Relaxed structures: BN on arsenene

In the stack, the two sheets are strained by up to about 3% to share a cell.

The stack (As18B19N19), relaxed in r2SCAN+rVV10:
56
Lattice="10.7979 0 0 -5.3989 9.3512 0 0 0 18.9469" pbc="T T F"
As 0 0 7.006
As 3.599 0.001 7.007
As 7.198 0 7.007
As -1.799 3.117 7.003
As 1.801 3.118 7.004
As 5.399 3.117 7.006
As -3.599 6.233 7.005
As -0.001 6.235 7.002
As 3.599 6.234 7.007
As 0.001 2.08 8.372
As 3.599 2.08 8.374
As 7.2 2.079 8.373
As -1.798 5.194 8.371
As 1.797 5.197 8.372
As 5.399 5.194 8.373
As -3.6 8.311 8.374
As -0.001 8.31 8.374
As 3.6 8.313 8.374
N 8.266 0.498 11.943
B 6.845 0.662 11.948
N 4.004 0.99 11.949
B 2.584 1.154 11.946
B 9.119 1.646 11.946
B 4.856 2.138 11.946
N 2.015 2.467 11.943
B 0.594 2.63 11.945
N 8.551 2.959 11.942
B 7.129 3.123 11.944
N 4.288 3.451 11.943
B 2.867 3.615 11.946
N 0.026 3.943 11.941
B -1.395 4.108 11.946
N 6.562 4.436 11.945
B 5.141 4.6 11.943
B 0.879 5.092 11.944
B 7.414 5.584 11.949
N 4.572 5.912 11.949
B 3.151 6.076 11.949
N 0.31 6.404 11.941
B -1.111 6.568 11.946
N -3.952 6.896 11.944
B 5.425 7.06 11.945
N 2.583 7.388 11.945
B 1.162 7.553 11.945
N -1.679 7.881 11.942
B -3.1 8.045 11.942
N 4.857 8.373 11.947
B 3.436 8.537 11.941
B -0.826 9.029 11.946
N 1.731 0.007 11.951
B 0.31 0.17 11.95
N -0.258 1.482 11.957
N 6.277 1.974 11.952
N 2.299 4.927 11.958
N -1.963 5.42 11.961
N 0.594 8.865 11.954
